Relaxed point defects in Zr4AlC2 (Cmcm)

Each is one defect in a periodic cell, named by the atoms that it adds and removes. Nearby atoms may have rearranged, and its site needn't be the most stable one. Unless it was free, the lattice is the bulk crystal's, which may come from another functional.

Cu in place of one Zr atom (Al10C20CuZr39), relaxed in r2SCAN:
70
Lattice="-8.5615 -5.7124 0 17.123 0 0 0 0 11.9821" pbc="T T T"
Zr -5.14 -5.711 0.013
Zr -1.708 -5.686 0
Zr 1.715 -5.686 0
Zr 5.148 -5.711 0.013
Zr 8.565 -5.692 0.008
C 5.15 -1.553 0.741
C 11.98 -1.553 0.741
C -1.706 -1.547 0.725
C 1.713 -1.547 0.725
C 8.565 -1.539 0.695
Zr -3.372 -3.024 1.301
Zr 3.38 -3.024 1.301
Zr 0.004 -2.949 1.265
Zr 6.871 -2.93 1.293
Zr 10.259 -2.93 1.293
Al -1.483 -4.66 2.997
Al 1.49 -4.66 2.997
Al 8.565 -4.491 2.997
Al -5.181 -4.428 2.997
Al 5.188 -4.428 2.997
Cu 8.564 -1.21 2.993
Zr 1.745 -0.9 2.997
Zr 5.067 -0.883 2.997
Zr 12.063 -0.883 2.997
Zr 15.385 -0.9 2.997
Zr -3.372 -3.024 4.692
Zr 3.38 -3.023 4.693
Zr 0.004 -2.949 4.729
Zr 6.872 -2.929 4.701
Zr 10.258 -2.929 4.701
C 5.15 -1.553 5.253
C 11.98 -1.553 5.253
C -1.706 -1.547 5.269
C 1.713 -1.547 5.269
C 8.565 -1.538 5.299
Zr -5.14 -5.711 5.98
Zr -1.708 -5.686 5.994
Zr 1.715 -5.686 5.994
Zr 5.148 -5.711 5.98
Zr 8.565 -5.692 5.985
C -3.416 -4.154 6.695
C 0.004 -4.156 6.698
C 3.423 -4.154 6.695
C 6.855 -4.126 6.682
C 10.275 -4.126 6.682
Zr -1.71 -2.715 7.247
Zr 1.717 -2.715 7.247
Zr 5.116 -2.726 7.22
Zr 12.014 -2.726 7.22
Zr 8.565 -2.72 7.255
Zr -6.844 -4.762 8.988
Zr -3.423 -4.776 8.988
Zr 0.004 -4.789 8.988
Zr 3.43 -4.776 8.988
Zr 6.851 -4.762 8.988
Al 6.825 -1.262 8.988
Al 10.305 -1.262 8.988
Al 0.004 -1.234 8.988
Al 3.432 -1.246 8.988
Al 13.698 -1.246 8.988
Zr -1.71 -2.715 10.729
Zr 1.717 -2.715 10.729
Zr 8.565 -2.72 10.721
Zr 5.116 -2.726 10.755
Zr 12.014 -2.726 10.755
C -3.416 -4.154 11.281
C 0.004 -4.157 11.278
C 3.423 -4.154 11.281
C 6.855 -4.127 11.294
C 10.275 -4.127 11.294

Cu in place of one Al atom (Al9C20CuZr40), relaxed in r2SCAN:
70
Lattice="-8.5615 -5.7124 0 17.123 0 0 0 0 11.9821" pbc="T T T"
Zr 6.849 -0.01 0.014
Zr 10.274 -0.01 0.014
C 5.143 -1.565 0.724
C 8.561 -1.575 0.727
C 11.98 -1.565 0.724
C -1.71 -1.539 0.718
C 1.71 -1.539 0.718
Zr -3.409 -2.959 1.273
Zr 0 -2.97 1.271
Zr 3.409 -2.959 1.273
Zr 6.877 -3.028 1.297
Zr 10.246 -3.028 1.297
Al -5.09 -4.471 2.996
Al -1.712 -4.461 2.996
Al 1.712 -4.461 2.996
Al 5.09 -4.471 2.996
Cu 8.561 -4.398 2.996
Zr 5.166 -0.928 2.996
Zr 8.561 -0.908 2.996
Zr 11.957 -0.928 2.996
Zr 1.631 -0.819 2.996
Zr 15.492 -0.819 2.996
Zr -3.409 -2.959 4.718
Zr 0 -2.97 4.72
Zr 3.409 -2.959 4.718
Zr 6.877 -3.028 4.694
Zr 10.246 -3.028 4.694
C 5.143 -1.565 5.267
C 8.561 -1.575 5.264
C 11.98 -1.565 5.267
C -1.71 -1.539 5.273
C 1.71 -1.539 5.273
Zr 0 -0.01 6.02
Zr 3.433 0 5.993
Zr 6.849 -0.01 5.978
Zr 10.274 -0.01 5.978
Zr 13.69 0 5.993
C -3.422 -4.154 6.696
C 0 -4.162 6.701
C 3.422 -4.154 6.696
C 6.848 -4.157 6.698
C 10.275 -4.157 6.698
Zr -1.71 -2.74 7.249
Zr 1.71 -2.74 7.249
Zr 5.144 -2.734 7.23
Zr 8.561 -2.728 7.243
Zr 11.979 -2.734 7.23
Zr -6.845 -4.788 8.987
Zr -3.424 -4.792 8.987
Zr 0 -4.806 8.987
Zr 3.424 -4.792 8.987
Zr 6.845 -4.788 8.987
Al 0 -1.254 8.987
Al 3.431 -1.265 8.987
Al 6.841 -1.267 8.987
Al 10.282 -1.267 8.987
Al 13.692 -1.265 8.987
Zr -1.71 -2.74 10.724
Zr 1.71 -2.74 10.724
Zr 5.144 -2.734 10.743
Zr 8.561 -2.728 10.73
Zr 11.979 -2.734 10.743
C -3.422 -4.154 11.277
C 0 -4.162 11.272
C 3.422 -4.154 11.277
C 6.848 -4.157 11.276
C 10.275 -4.157 11.276
Zr 0 -0.01 11.953
Zr 3.433 0 11.98
Zr 13.69 0 11.98

Cu in place of one C atom (Al10C19CuZr40), relaxed in r2SCAN:
70
Lattice="-8.5615 -5.7124 0 17.123 0 0 0 0 11.9821" pbc="T T T"
Zr 0.004 -0.011 0.02
C -1.7 -1.559 0.718
C 1.707 -1.559 0.718
C 5.121 -1.542 0.694
C 12.009 -1.542 0.694
Cu 8.565 -1.258 0.856
Zr -3.421 -2.968 1.247
Zr 0.004 -3.021 1.235
Zr 3.428 -2.968 1.247
Zr 6.736 -3.079 1.281
Zr 10.394 -3.079 1.281
Al -5.092 -4.495 3.023
Al 5.1 -4.496 3.023
Al -1.732 -4.436 2.97
Al 1.739 -4.436 2.97
Al 8.565 -4.445 2.974
Zr 1.698 -0.919 2.988
Zr 5.189 -0.928 2.985
Zr 11.941 -0.928 2.985
Zr 15.432 -0.919 2.988
Zr 8.565 -0.854 3.31
Zr -3.428 -2.974 4.728
Zr 0.004 -3.01 4.717
Zr 3.435 -2.974 4.728
Zr 6.854 -3.015 4.759
Zr 10.276 -3.015 4.759
C -1.712 -1.567 5.271
C 1.719 -1.567 5.271
C 5.141 -1.566 5.278
C 11.989 -1.566 5.278
C 8.565 -1.593 5.378
Zr 0.004 -0.02 5.988
Zr 3.437 -0.005 5.988
Zr 6.842 -0.012 6.035
Zr 10.288 -0.012 6.035
Zr 13.693 -0.005 5.988
C -3.423 -4.154 6.696
C 3.431 -4.154 6.696
C 6.852 -4.18 6.719
C 10.278 -4.18 6.719
C 0.004 -4.146 6.714
Zr -1.707 -2.727 7.242
Zr 1.714 -2.727 7.242
Zr 8.565 -2.763 7.306
Zr 5.147 -2.736 7.251
Zr 11.983 -2.736 7.251
Zr -6.839 -4.822 8.993
Zr -3.427 -4.781 8.964
Zr 0.004 -4.778 8.99
Zr 3.434 -4.781 8.964
Zr 6.846 -4.822 8.993
Al 0.004 -1.257 8.968
Al 3.443 -1.258 8.972
Al 13.687 -1.258 8.972
Al 6.852 -1.237 8.981
Al 10.278 -1.237 8.981
Zr 8.565 -2.822 10.679
Zr -1.705 -2.687 10.707
Zr 1.712 -2.687 10.707
Zr 5.149 -2.711 10.709
Zr 11.981 -2.711 10.709
C -3.458 -4.128 11.232
C 0.003 -4.148 11.238
C 3.465 -4.128 11.232
C 6.848 -4.173 11.264
C 10.282 -4.173 11.264
Zr -1.909 -5.605 11.862
Zr 1.916 -5.605 11.863
Zr 3.397 0.001 11.972
Zr 13.733 0 11.972

One interstitial He atom (Al10C20HeZr40), relaxed in r2SCAN with the lattice free:
71
Lattice="8.5624 -5.7175 0 17.1247 0 0 0 0 11.9971" pbc="T T T"
C 5.138 -1.553 0.695
C 15.415 -1.553 0.695
C 18.839 -1.556 0.702
C 8.584 -1.544 0.714
C 11.969 -1.544 0.714
Zr 6.864 -2.967 1.229
Zr 10.277 -3.04 1.182
Zr 13.69 -2.967 1.229
Zr 17.125 -2.983 1.243
Zr 20.553 -2.983 1.243
Al 8.547 -4.472 2.979
Al 12.007 -4.472 2.979
Al 18.839 -4.473 2.979
Al 15.358 -4.409 2.979
Al 22.32 -4.409 2.979
He 10.277 -1.869 2.978
Zr 1.714 -0.915 2.979
Zr 5.153 -0.922 2.979
Zr 15.4 -0.922 2.979
Zr 8.449 -0.843 2.979
Zr 12.105 -0.843 2.979
Zr 6.864 -2.967 4.729
Zr 13.69 -2.967 4.729
Zr 17.125 -2.983 4.715
Zr 20.553 -2.983 4.715
Zr 10.277 -3.04 4.776
C 8.584 -1.545 5.244
C 11.969 -1.545 5.244
C 5.138 -1.553 5.263
C 15.415 -1.553 5.263
C 18.839 -1.555 5.256
Zr 8.561 -5.71 5.978
Zr 11.993 -5.71 5.978
Zr 15.41 -5.702 5.979
Zr 18.839 -5.704 5.978
Zr 22.268 -5.702 5.979
C 6.854 -4.154 6.7
C 10.277 -4.16 6.713
C 13.7 -4.154 6.7
C 17.124 -4.149 6.696
C 20.554 -4.149 6.696
Zr 5.141 -2.718 7.24
Zr 8.559 -2.721 7.247
Zr 11.994 -2.721 7.247
Zr 15.412 -2.718 7.24
Zr 18.839 -2.726 7.233
Zr 10.277 -4.788 8.978
Zr 13.7 -4.789 8.978
Zr 17.125 -4.781 8.978
Zr 20.553 -4.781 8.978
Zr 23.979 -4.789 8.978
Al 3.422 -1.254 8.978
Al 17.131 -1.254 8.978
Al 6.853 -1.244 8.978
Al 10.277 -1.243 8.978
Al 13.7 -1.244 8.978
Zr 5.141 -2.718 10.715
Zr 8.559 -2.721 10.708
Zr 11.994 -2.721 10.708
Zr 15.412 -2.718 10.715
Zr 18.839 -2.726 10.722
C 10.277 -4.16 11.242
C 6.854 -4.155 11.255
C 13.7 -4.155 11.255
C 17.124 -4.149 11.26
C 20.554 -4.149 11.26
Zr 8.561 -5.71 11.977
Zr 11.993 -5.71 11.977
Zr 15.41 -5.702 11.976
Zr 18.839 -5.704 11.977
Zr 22.268 -5.702 11.976

One interstitial Be atom (Al10BeC20Zr40), relaxed in r2SCAN with the lattice free:
71
Lattice="8.5982 -5.7098 -0.0118 17.1963 0 0 0 0.0246 12.0056" pbc="T T T"
Zr 8.608 -5.686 -0.005
Zr 12.044 -5.686 -0.005
Zr 18.924 -5.69 0.004
C 5.163 -1.536 0.703
C 8.605 -1.531 0.726
C 12.046 -1.531 0.726
C 15.488 -1.536 0.703
C 18.924 -1.536 0.732
Zr 6.877 -2.958 1.247
Zr 13.775 -2.958 1.247
Zr 10.326 -2.959 1.276
Zr 17.206 -2.96 1.255
Zr 20.642 -2.96 1.255
Al 8.589 -4.439 2.971
Al 12.063 -4.439 2.971
Al 15.504 -4.424 2.999
Al 18.924 -4.418 3.019
Al 22.344 -4.424 2.999
Zr 1.728 -0.894 3.004
Zr 5.187 -0.905 2.972
Zr 8.613 -0.901 3.005
Zr 12.039 -0.901 3.005
Zr 15.464 -0.905 2.972
Zr 6.883 -2.965 4.717
Zr 10.326 -2.998 4.728
Zr 13.769 -2.965 4.717
Zr 17.212 -2.946 4.752
Zr 20.636 -2.946 4.752
C 5.198 -1.55 5.265
C 8.616 -1.559 5.279
C 12.035 -1.559 5.279
C 15.453 -1.55 5.265
C 18.924 -1.455 5.423
Zr 12.265 -5.646 5.814
Zr 25.583 -5.646 5.814
Zr 6.932 0.008 5.993
Zr 10.326 -0.029 6.007
Zr 13.72 0.008 5.993
C 10.326 -4.284 6.736
C 17.196 -4.157 6.708
C 20.652 -4.157 6.708
C 6.851 -4.141 6.71
C 13.8 -4.141 6.71
Be 1.728 -0.376 7.107
Zr 8.607 -2.755 7.246
Zr 12.045 -2.755 7.246
Zr 18.924 -2.834 7.295
Zr 5.173 -2.715 7.252
Zr 15.479 -2.715 7.252
Zr 13.79 -4.76 9.012
Zr 17.197 -4.784 9.015
Zr 20.651 -4.784 9.015
Zr 24.058 -4.76 9.012
Al 10.326 -1.26 8.971
Al 3.412 -1.201 8.968
Al 6.9 -1.25 8.978
Al 13.751 -1.25 8.978
Al 17.24 -1.201 8.968
Zr 10.326 -4.695 9.131
Zr 5.151 -2.677 10.724
Zr 15.5 -2.677 10.724
Zr 8.595 -2.667 10.758
Zr 12.056 -2.667 10.758
Zr 18.924 -2.693 10.752
C 6.873 -4.104 11.273
C 10.326 -4.077 11.323
C 13.779 -4.104 11.273
C 17.208 -4.112 11.28
C 20.64 -4.112 11.28
Zr 15.485 -5.662 11.992
Zr 22.363 -5.662 11.992

One interstitial O atom (Al10C20OZr40), relaxed in r2SCAN with the lattice free:
71
Lattice="8.5737 -5.7152 0 17.1474 0 0 0 0 12.0417" pbc="T T T"
Zr 6.854 -0.015 0.025
Zr 10.279 -0.012 0.013
Zr 13.71 -0.012 0.013
Zr 17.136 -0.015 0.025
Zr 3.421 -0.036 0.089
C 5.14 -1.575 0.74
C 8.57 -1.562 0.743
C 15.419 -1.562 0.743
C 18.849 -1.575 0.74
C 11.995 -1.551 0.772
Zr 6.856 -2.994 1.282
Zr 10.273 -2.983 1.301
Zr 13.717 -2.983 1.301
Zr 17.134 -2.994 1.282
Zr 20.568 -3.009 1.281
Al 8.567 -4.468 3.028
Al 11.995 -4.476 3.028
Al 15.422 -4.468 3.028
Al 18.838 -4.452 3.028
Al 22.299 -4.452 3.028
Zr 1.702 -0.945 3.028
Zr 5.14 -0.945 3.028
Zr 8.559 -0.924 3.028
Zr 11.995 -0.896 3.028
Zr 15.431 -0.924 3.028
Zr 6.856 -2.994 4.774
Zr 10.273 -2.983 4.756
Zr 13.717 -2.983 4.756
Zr 17.134 -2.994 4.774
Zr 20.568 -3.009 4.776
C 5.14 -1.575 5.316
C 8.57 -1.562 5.314
C 11.995 -1.551 5.284
C 15.419 -1.562 5.314
C 18.849 -1.575 5.316
Zr 3.421 -0.036 5.967
Zr 6.854 -0.015 6.032
Zr 10.279 -0.012 6.043
Zr 13.71 -0.012 6.043
Zr 17.136 -0.015 6.032
C 10.292 -4.18 6.726
C 13.698 -4.18 6.726
C 6.855 -4.171 6.753
C 17.134 -4.171 6.753
C 20.568 -4.172 6.761
Zr 5.142 -2.742 7.296
Zr 8.569 -2.749 7.292
Zr 11.995 -2.731 7.268
Zr 15.42 -2.749 7.292
Zr 18.847 -2.742 7.296
Zr 10.278 -4.838 9.049
Zr 13.711 -4.838 9.049
Zr 17.134 -4.785 9.049
Zr 20.568 -4.807 9.049
Zr 24.003 -4.785 9.049
O 11.995 -3.767 9.049
Al 3.421 -1.326 9.049
Al 6.891 -1.302 9.049
Al 17.098 -1.302 9.049
Al 10.212 -1.223 9.049
Al 13.777 -1.223 9.049
Zr 5.142 -2.742 10.803
Zr 8.569 -2.749 10.806
Zr 11.995 -2.731 10.831
Zr 15.42 -2.749 10.806
Zr 18.847 -2.742 10.803
C 6.855 -4.171 11.345
C 17.134 -4.171 11.345
C 20.568 -4.172 11.337
C 10.292 -4.18 11.372
C 13.698 -4.18 11.372

One interstitial F atom (Al10C20FZr40), relaxed in r2SCAN with the lattice free:
71
Lattice="8.5737 -5.7187 0 17.1474 0 0 0 0 12.03" pbc="T T T"
Zr 6.863 -0.014 0.023
Zr 10.281 -0.007 0.017
Zr 13.725 -0.007 0.017
Zr 17.143 -0.014 0.023
Zr 3.429 -0.02 0.062
C 5.15 -1.577 0.738
C 8.576 -1.562 0.745
C 15.429 -1.562 0.745
C 18.855 -1.577 0.738
C 12.003 -1.557 0.776
Zr 6.866 -2.997 1.282
Zr 10.281 -2.991 1.301
Zr 13.724 -2.991 1.301
Zr 17.139 -2.997 1.282
Zr 20.576 -3 1.277
Al 8.575 -4.474 3.025
Al 12.003 -4.482 3.025
Al 15.431 -4.474 3.025
Al 18.852 -4.454 3.025
Al 22.301 -4.454 3.025
Zr 1.711 -0.945 3.025
Zr 5.147 -0.945 3.025
Zr 8.571 -0.925 3.025
Zr 12.003 -0.901 3.025
Zr 15.435 -0.925 3.025
Zr 10.281 -2.991 4.75
Zr 13.724 -2.991 4.75
Zr 6.866 -2.997 4.769
Zr 17.139 -2.997 4.769
Zr 20.576 -3 4.774
C 5.15 -1.577 5.313
C 8.576 -1.562 5.306
C 12.003 -1.557 5.275
C 15.429 -1.562 5.306
C 18.855 -1.577 5.313
Zr 3.429 -0.02 5.988
Zr 6.863 -0.014 6.028
Zr 10.281 -0.007 6.034
Zr 13.725 -0.007 6.034
Zr 17.143 -0.014 6.028
C 6.861 -4.169 6.745
C 10.309 -4.187 6.74
C 13.696 -4.187 6.74
C 17.144 -4.169 6.745
C 20.576 -4.167 6.755
Zr 12.003 -2.678 7.22
Zr 8.593 -2.758 7.282
Zr 15.413 -2.758 7.282
Zr 5.151 -2.741 7.293
Zr 18.854 -2.741 7.293
Zr 10.199 -4.886 9.04
Zr 13.806 -4.886 9.04
Zr 17.132 -4.782 9.04
Zr 20.576 -4.811 9.04
Zr 24.02 -4.782 9.04
F 12.003 -3.799 9.04
Al 3.429 -1.301 9.04
Al 6.931 -1.326 9.04
Al 17.075 -1.326 9.04
Al 10.224 -1.225 9.04
Al 13.782 -1.225 9.04
Zr 8.593 -2.758 10.798
Zr 15.413 -2.758 10.798
Zr 5.151 -2.741 10.788
Zr 18.854 -2.741 10.788
Zr 12.003 -2.678 10.86
C 6.861 -4.169 11.336
C 10.309 -4.187 11.341
C 13.696 -4.187 11.341
C 17.144 -4.169 11.336
C 20.576 -4.167 11.326

One interstitial Mg atom (Al10C20MgZr40), relaxed in r2SCAN with the lattice free:
71
Lattice="8.5954 -5.7348 -0.0068 17.1908 0 0 0 0.0143 12.0719" pbc="T T T"
Zr 3.44 0 0.037
Zr 6.885 -0.004 0.018
Zr 10.307 -0.003 0.035
Zr 13.764 -0.003 0.035
Zr 17.187 -0.004 0.018
C 8.604 -1.571 0.728
C 12.036 -1.574 0.748
C 15.467 -1.571 0.728
C 5.164 -1.551 0.761
C 18.907 -1.551 0.761
Zr 6.885 -2.993 1.274
Zr 10.322 -3.002 1.278
Zr 13.749 -3.002 1.278
Zr 17.186 -2.993 1.274
Zr 20.631 -2.973 1.315
Al 8.61 -4.464 3.03
Al 12.036 -4.468 3.039
Al 15.462 -4.464 3.03
Al 18.886 -4.486 2.994
Al 22.376 -4.486 2.994
Zr 1.719 -0.917 3.031
Zr 5.162 -0.917 3.031
Zr 8.575 -0.939 2.993
Zr 12.036 -0.931 3.026
Zr 15.496 -0.939 2.993
Zr 20.631 -3.016 4.748
Zr 6.885 -2.986 4.75
Zr 10.328 -2.991 4.789
Zr 13.743 -2.991 4.789
Zr 17.186 -2.986 4.75
C 5.151 -1.582 5.318
C 8.566 -1.575 5.299
C 15.505 -1.575 5.299
C 18.92 -1.582 5.318
C 12.036 -1.557 5.354
Zr 18.642 -5.664 5.757
Zr 22.62 -5.664 5.757
Zr 3.44 -0.068 6.032
Zr 0.046 -0.011 6.038
Zr 6.834 -0.011 6.038
C 6.921 -4.174 6.747
C 17.15 -4.174 6.747
C 20.631 -4.134 6.732
C 10.297 -4.227 6.759
C 13.774 -4.227 6.759
Zr 5.165 -2.775 7.292
Zr 18.906 -2.775 7.292
Zr 8.609 -2.74 7.302
Zr 15.462 -2.74 7.302
Mg 12.036 -0.438 7.298
Zr 12.036 -2.994 7.357
Zr 10.297 -4.849 9.096
Zr 13.774 -4.849 9.096
Zr 17.194 -4.796 9.067
Zr 24.068 -4.796 9.067
Al 3.44 -1.305 9.057
Al 6.893 -1.289 9.056
Al 17.178 -1.289 9.056
Al 10.299 -1.265 9.157
Al 13.772 -1.265 9.157
Zr 20.631 -4.662 9.341
Zr 12.036 -2.752 10.833
Zr 8.597 -2.746 10.823
Zr 15.474 -2.746 10.823
Zr 5.184 -2.691 10.859
Zr 18.887 -2.691 10.859
C 6.886 -4.163 11.362
C 10.315 -4.175 11.369
C 13.756 -4.175 11.369
C 17.185 -4.163 11.362
C 20.631 -4.102 11.452

One interstitial S atom (Al10C20SZr40), relaxed in r2SCAN with the lattice free:
71
Lattice="8.5657 -5.7041 -0.058 17.1315 0 0 0 0.1217 12.1389" pbc="T T T"
C 5.163 -1.632 0.617
C 18.825 -1.632 0.617
C 8.576 -1.595 0.692
C 11.994 -1.629 0.704
C 15.412 -1.595 0.692
Zr 10.322 -3.091 1.237
Zr 13.666 -3.091 1.237
Zr 6.85 -3.005 1.214
Zr 17.138 -3.005 1.214
Zr 20.56 -3.01 1.201
S 11.994 -5.046 1.72
Zr 1.723 -0.826 2.949
Zr 5.134 -0.826 2.949
Al 18.85 -4.412 3.033
Al 22.269 -4.412 3.033
Zr 8.567 -0.895 2.953
Zr 11.994 -0.917 3.009
Zr 15.421 -0.895 2.953
Al 8.529 -4.364 3.087
Al 15.459 -4.364 3.087
Al 11.994 -4.144 3.617
Zr 20.56 -2.855 4.733
Zr 6.826 -2.847 4.754
Zr 10.182 -2.784 4.85
Zr 13.806 -2.784 4.85
Zr 17.162 -2.847 4.754
C 5.131 -1.435 5.299
C 8.511 -1.396 5.335
C 15.477 -1.396 5.335
C 18.857 -1.435 5.299
C 11.994 -1.408 5.352
Zr 8.573 -5.575 5.998
Zr 15.415 -5.575 5.998
Zr 18.84 -5.571 5.998
Zr 22.279 -5.571 5.998
Zr 11.994 -5.6 6.062
C 6.846 -4.038 6.741
C 17.142 -4.038 6.741
C 20.56 -4.041 6.727
C 10.268 -4.027 6.768
C 13.72 -4.027 6.768
Zr 5.137 -2.621 7.275
Zr 8.533 -2.605 7.319
Zr 11.994 -2.599 7.306
Zr 15.455 -2.605 7.319
Zr 18.851 -2.621 7.275
Zr 10.267 -4.666 9.008
Zr 13.721 -4.666 9.008
Zr 17.134 -4.679 9.038
Zr 20.56 -4.694 9.034
Zr 23.986 -4.679 9.038
Al 3.428 -1.18 9
Al 6.854 -1.161 9.077
Al 10.267 -1.159 9.066
Al 13.721 -1.159 9.066
Al 17.134 -1.161 9.077
Zr 5.147 -2.666 10.79
Zr 18.841 -2.666 10.79
Zr 8.579 -2.626 10.831
Zr 11.994 -2.605 10.792
Zr 15.409 -2.626 10.831
C 10.27 -4.063 11.286
C 13.718 -4.063 11.286
C 20.56 -4.074 11.345
C 6.854 -4.064 11.353
C 17.134 -4.064 11.353
Zr 3.428 -0.007 11.708
Zr 6.887 0.081 12.052
Zr 10.283 0.069 12.13
Zr 13.705 0.069 12.13
Zr 17.101 0.081 12.052

One interstitial N atom (Al10C20NZr40), relaxed in r2SCAN with the lattice free:
71
Lattice="8.5412 -5.7424 0 17.0825 0 0 0 0 11.9632" pbc="T T T"
C 5.142 -1.577 0.719
C 8.552 -1.564 0.696
C 11.95 -1.564 0.696
C 15.36 -1.577 0.719
C 18.792 -1.589 0.726
Zr 6.871 -3.001 1.236
Zr 13.631 -3.001 1.236
Zr 10.251 -3.001 1.253
Zr 17.075 -2.999 1.265
Zr 20.51 -2.999 1.265
Al 8.545 -4.495 2.987
Al 11.957 -4.495 2.987
Al 15.352 -4.476 2.987
Al 18.792 -4.495 2.987
Al 22.233 -4.476 2.987
Zr 1.71 -0.935 2.987
Zr 5.138 -0.93 2.987
Zr 8.539 -0.928 2.987
Zr 11.963 -0.928 2.987
Zr 15.364 -0.93 2.987
Zr 6.871 -3.001 4.739
Zr 10.251 -3.001 4.722
Zr 13.631 -3.001 4.739
Zr 17.075 -2.999 4.71
Zr 20.51 -2.999 4.71
C 18.792 -1.589 5.249
C 5.142 -1.577 5.256
C 8.552 -1.564 5.279
C 11.95 -1.564 5.279
C 15.36 -1.577 5.256
Zr 18.792 -5.739 5.985
Zr 3.418 -0.003 5.979
Zr 6.843 -0.012 5.99
Zr 13.66 -0.012 5.99
Zr 17.084 -0.003 5.979
C 10.251 -4.274 6.608
C 6.854 -4.187 6.702
C 13.648 -4.187 6.702
C 17.069 -4.162 6.678
C 20.516 -4.162 6.678
Zr 5.161 -2.754 7.223
Zr 15.341 -2.754 7.223
Zr 18.792 -2.745 7.227
Zr 8.622 -2.755 7.302
Zr 11.88 -2.755 7.302
Zr 10.251 -4.945 8.969
Zr 13.681 -4.85 8.969
Zr 23.904 -4.85 8.969
Zr 17.024 -4.743 8.969
Zr 20.561 -4.743 8.969
N 10.251 -2.835 8.969
Al 3.471 -1.33 8.969
Al 17.031 -1.33 8.969
Al 6.85 -1.246 8.969
Al 13.652 -1.246 8.969
Al 10.251 -1.001 8.969
Zr 8.622 -2.755 10.636
Zr 11.88 -2.755 10.636
Zr 5.161 -2.754 10.715
Zr 15.341 -2.754 10.715
Zr 18.792 -2.745 10.711
C 6.854 -4.187 11.236
C 13.648 -4.187 11.236
C 10.251 -4.274 11.33
C 17.069 -4.162 11.26
C 20.516 -4.162 11.26
Zr 6.843 -0.012 11.948
Zr 13.66 -0.012 11.948
Zr 18.792 -5.739 11.953
Zr 3.418 -0.003 11.959
Zr 17.084 -0.003 11.959

One interstitial B atom (Al10BC20Zr40), relaxed in r2SCAN with the lattice free:
71
Lattice="8.5503 -5.7554 0 17.1006 0 0 0 0 11.9788" pbc="T T T"
Zr 11.977 -5.755 0.005
Zr 25.648 -5.755 0.005
C 5.151 -1.579 0.726
C 8.568 -1.555 0.713
C 11.956 -1.555 0.713
C 15.373 -1.579 0.726
C 18.812 -1.597 0.724
Zr 6.876 -3.003 1.252
Zr 10.262 -3.007 1.27
Zr 13.648 -3.003 1.252
Zr 17.092 -3.001 1.265
Zr 20.533 -3.001 1.265
Al 8.554 -4.511 2.991
Al 11.97 -4.511 2.991
Al 15.368 -4.486 2.991
Al 18.812 -4.488 2.991
Al 22.256 -4.486 2.991
Zr 1.712 -0.937 2.991
Zr 5.141 -0.93 2.991
Zr 8.552 -0.91 2.991
Zr 11.972 -0.91 2.991
Zr 15.383 -0.93 2.991
Zr 6.876 -3.003 4.731
Zr 10.262 -3.007 4.713
Zr 13.648 -3.003 4.731
Zr 17.092 -3.001 4.718
Zr 20.533 -3.001 4.718
C 5.151 -1.579 5.257
C 8.568 -1.555 5.27
C 11.956 -1.555 5.27
C 15.373 -1.579 5.257
C 18.812 -1.597 5.259
Zr 11.977 -5.755 5.978
Zr 25.648 -5.755 5.978
Zr 18.812 -5.741 5.986
Zr 6.853 -0.01 5.991
Zr 13.671 -0.01 5.991
C 10.262 -4.274 6.637
C 6.858 -4.213 6.699
C 13.666 -4.213 6.699
C 17.088 -4.159 6.687
C 20.536 -4.159 6.687
Zr 5.179 -2.765 7.218
Zr 15.345 -2.765 7.218
Zr 18.812 -2.739 7.241
Zr 8.602 -2.757 7.272
Zr 11.922 -2.757 7.272
Zr 10.262 -5.112 8.981
Zr 13.688 -4.851 8.981
Zr 23.936 -4.851 8.981
Zr 17.023 -4.731 8.981
Zr 20.601 -4.731 8.981
B 10.262 -2.937 8.981
Al 3.536 -1.362 8.981
Al 16.988 -1.362 8.981
Al 6.853 -1.249 8.981
Al 13.671 -1.249 8.981
Al 10.262 -0.965 8.981
Zr 5.179 -2.765 10.743
Zr 8.602 -2.757 10.69
Zr 11.922 -2.757 10.69
Zr 15.345 -2.765 10.743
Zr 18.812 -2.739 10.72
C 10.262 -4.274 11.325
C 6.858 -4.213 11.263
C 13.666 -4.213 11.263
C 17.088 -4.159 11.274
C 20.536 -4.159 11.274
Zr 18.812 -5.741 11.975
Zr 6.853 -0.01 11.97
Zr 13.671 -0.01 11.97
